Relaxed structures: Fm-3m KF(100) on R-3m Ba3As2O8(01-12)

6 cells of KF(100) on 2 of Ba3As2O8(01-12), with [011] along [01-1-1]; the film is strained by +4.7% and +2.8% in the plane and −1.2% along its normal. The learned potential PET-MAD placed the film on the substrate, for up to three pairs of terminations. DFT then relaxed up to 6 Å on each side of the interface, with the rest of the substrate held and the rest of the film rigid, and the same atoms of each slab alone.

The interface (16 As, 24 Ba, 42 F, 42 K and 64 O atoms), relaxed in r2SCAN+rVV10:
188
Lattice="0 7.8091 0 -11.5038 0 0 0 0 50.4" pbc="T T F"
O -5.755 6.041 7.359
O -0.003 6.041 7.359
Ba -8.63 5.348 7.877
Ba -2.878 5.348 7.877
O -5.761 1.013 8.14
O -0.009 1.013 8.14
As -5.756 7.21 8.577
As -0.004 7.21 8.577
O -10.057 3.78 9.441
O -7.2 3.78 9.441
O -4.305 3.78 9.441
O -1.448 3.78 9.441
Ba -8.626 1.481 9.599
Ba -2.874 1.481 9.599
O -10.097 6.942 9.553
O -7.161 6.939 9.558
O -4.345 6.942 9.553
O -1.409 6.939 9.558
As -5.752 3.589 10.31
As 0 3.589 10.31
O -11.502 2.083 11.084
O -5.75 2.083 11.084
Ba -8.627 5.319 11.424
Ba -2.875 5.319 11.424
O -5.754 4.791 11.528
O -0.002 4.791 11.528
O -8.628 0.257 11.974
O -2.876 0.257 11.974
Ba -5.751 7.519 12.106
Ba 0.001 7.519 12.106
O -8.627 2.972 12.464
O -2.875 2.972 12.464
As -8.628 1.452 13.186
As -2.876 1.452 13.186
O -10.016 5.877 13.89
O -7.24 5.877 13.89
O -4.264 5.877 13.89
O -1.488 5.877 13.89
Ba -5.752 3.573 14.024
Ba 0 3.573 14.024
O -10.016 1.268 14.158
O -7.24 1.268 14.158
O -4.264 1.268 14.158
O -1.488 1.268 14.158
As -8.628 5.693 14.862
As -2.876 5.693 14.862
O -8.628 4.159 15.583
O -2.876 4.159 15.583
Ba -5.752 7.438 15.877
Ba 0 7.438 15.877
O -8.628 6.899 16.067
O -2.876 6.899 16.067
O -5.752 2.364 16.49
O 0 2.364 16.49
Ba -8.628 1.825 16.68
Ba -2.876 1.825 16.68
O -5.752 5.104 16.974
O 0 5.104 16.974
As -5.752 3.571 17.694
As 0 3.571 17.694
O -10.116 0.186 18.399
O -7.14 0.186 18.399
O -4.364 0.186 18.399
O -1.388 0.186 18.399
Ba -8.628 5.691 18.532
Ba -2.876 5.691 18.532
O -10.116 3.387 18.666
O -7.14 3.387 18.666
O -4.364 3.387 18.666
O -1.388 3.387 18.666
As -5.752 0.002 19.371
As 0 0.002 19.371
O -5.75 6.303 20.114
O -0.014 6.3 20.109
Ba -8.646 1.745 20.393
Ba -2.869 1.734 20.474
O -5.72 1.21 20.566
O -0.013 1.207 20.565
O -8.671 4.475 21.014
O -2.95 4.478 21.047
Ba -0.022 3.943 21.182
Ba -5.754 3.951 21.155
O -8.552 7.192 21.463
O -2.876 7.188 21.626
As -8.626 5.681 22.219
As -2.89 5.629 22.312
O -7.205 2.295 22.786
O -1.51 2.333 22.872
Ba -5.812 7.731 22.876
Ba -0.172 7.748 22.907
O -9.985 2.111 22.982
O -7.196 5.449 23.097
O -1.422 5.408 23.121
O -10.058 5.534 23.11
O -4.324 5.445 23.196
O -4.229 2.092 23.422
As -8.517 1.994 23.843
As -2.663 2.079 24.128
O -8.249 0.477 24.497
O -2.268 0.56 24.755
Ba -11.226 3.906 24.805
Ba -5.886 3.881 24.797
O -8.537 3.25 24.967
O -2.528 3.318 25.261
K -8.493 7.186 26.781
F -6.386 5.465 26.938
F -6.15 2.207 27.007
F -10.574 5.429 26.954
K -4.399 7.79 27.006
K -0.998 0.009 27.094
F -10.782 2.166 27.051
K -8.501 3.514 27.428
K -4.227 3.812 27.555
K -1.201 3.772 27.621
F -2.711 5.888 27.574
F -2.765 1.733 27.768
F -8.476 7.646 29.642
K -6.49 1.8 29.821
K -6.527 5.721 29.846
K -10.432 1.792 29.851
K -10.416 5.72 29.86
F -4.719 7.661 29.947
F -8.469 3.759 29.963
F -4.638 3.798 30.038
K -2.723 5.851 30.05
F -0.723 7.668 29.959
K -2.727 1.72 30.137
F -0.785 3.787 30.069
F -10.388 1.818 32.58
F -6.553 1.818 32.58
F -2.718 1.818 32.58
K -8.47 3.771 32.58
K -4.636 3.771 32.58
K -0.801 3.771 32.58
F -10.388 5.723 32.58
F -6.553 5.723 32.58
F -2.718 5.723 32.58
K -8.47 7.675 32.58
K -4.636 7.675 32.58
K -0.801 7.675 32.58
K -10.388 1.818 35.187
K -6.553 1.818 35.187
K -2.718 1.818 35.187
F -8.47 3.771 35.187
F -4.636 3.771 35.187
F -0.801 3.771 35.187
K -10.388 5.723 35.187
K -6.553 5.723 35.187
K -2.718 5.723 35.187
F -8.47 7.675 35.187
F -4.636 7.675 35.187
F -0.801 7.675 35.187
F -10.388 1.818 37.794
F -6.553 1.818 37.794
F -2.718 1.818 37.794
K -8.47 3.771 37.794
K -4.636 3.771 37.794
K -0.801 3.771 37.794
F -10.388 5.723 37.794
F -6.553 5.723 37.794
F -2.718 5.723 37.794
K -8.47 7.675 37.794
K -4.636 7.675 37.794
K -0.801 7.675 37.794
K -10.378 1.826 40.407
K -6.543 1.826 40.407
K -2.708 1.826 40.407
F -8.473 3.772 40.42
F -4.638 3.772 40.42
F -0.803 3.772 40.42
K -10.378 5.731 40.407
K -6.543 5.731 40.407
K -2.708 5.731 40.407
F -8.473 7.677 40.42
F -4.638 7.677 40.42
F -0.803 7.677 40.42
F -10.388 1.816 42.999
F -6.553 1.816 42.999
F -2.719 1.816 42.999
K -8.47 3.77 43.018
K -4.636 3.77 43.018
K -0.801 3.77 43.018
F -10.388 5.721 42.999
F -6.553 5.721 42.999
F -2.719 5.721 42.999
K -8.47 7.675 43.018
K -4.636 7.675 43.018
K -0.801 7.675 43.018

The strained slab of Fm-3m KF(100) alone (42 F and 42 K atoms), relaxed in r2SCAN+rVV10:
84
Lattice="0 7.8091 0 -11.5038 0 0 0 0 28.8" pbc="T T F"
F -10.395 1.818 6.585
F -6.559 1.822 6.582
F -2.72 1.822 6.58
K -8.478 3.773 6.565
K -4.638 3.774 6.568
K -0.805 3.772 6.567
F -10.396 5.725 6.588
F -6.56 5.723 6.587
F -2.728 5.724 6.586
K -8.476 7.682 6.569
K -4.644 7.673 6.562
K -0.81 7.678 6.564
K -10.392 1.818 9.183
K -6.552 1.822 9.181
K -2.729 1.82 9.178
F -8.478 3.771 9.17
F -4.641 3.771 9.172
F -0.81 3.773 9.172
K -10.394 5.722 9.187
K -6.56 5.721 9.185
K -2.722 5.725 9.184
F -8.476 7.679 9.171
F -4.645 7.679 9.167
F -0.812 7.678 9.174
F -10.391 1.816 11.799
F -6.557 1.816 11.799
F -2.722 1.816 11.799
K -8.474 3.769 11.799
K -4.639 3.769 11.799
K -0.805 3.769 11.799
F -10.391 5.721 11.799
F -6.557 5.721 11.799
F -2.722 5.721 11.799
K -8.474 7.673 11.799
K -4.639 7.673 11.799
K -0.805 7.673 11.799
K -10.391 1.816 14.406
K -6.557 1.816 14.406
K -2.722 1.816 14.406
F -8.474 3.769 14.406
F -4.639 3.769 14.406
F -0.805 3.769 14.406
K -10.391 5.721 14.406
K -6.557 5.721 14.406
K -2.722 5.721 14.406
F -8.474 7.673 14.406
F -4.639 7.673 14.406
F -0.805 7.673 14.406
F -10.391 1.816 17.014
F -6.557 1.816 17.014
F -2.722 1.816 17.014
K -8.474 3.769 17.014
K -4.639 3.769 17.014
K -0.805 3.769 17.014
F -10.391 5.721 17.014
F -6.557 5.721 17.014
F -2.722 5.721 17.014
K -8.474 7.673 17.014
K -4.639 7.673 17.014
K -0.805 7.673 17.014
K -10.381 1.824 19.627
K -6.547 1.824 19.627
K -2.712 1.824 19.627
F -8.476 3.77 19.64
F -4.642 3.77 19.64
F -0.807 3.77 19.64
K -10.381 5.729 19.627
K -6.547 5.729 19.627
K -2.712 5.729 19.627
F -8.476 7.675 19.64
F -4.642 7.675 19.64
F -0.807 7.675 19.64
F -10.392 1.814 22.218
F -6.557 1.814 22.218
F -2.722 1.814 22.218
K -8.474 3.768 22.238
K -4.639 3.768 22.238
K -0.805 3.768 22.238
F -10.392 5.719 22.218
F -6.557 5.719 22.218
F -2.722 5.719 22.218
K -8.474 7.673 22.238
K -4.639 7.673 22.238
K -0.805 7.673 22.238
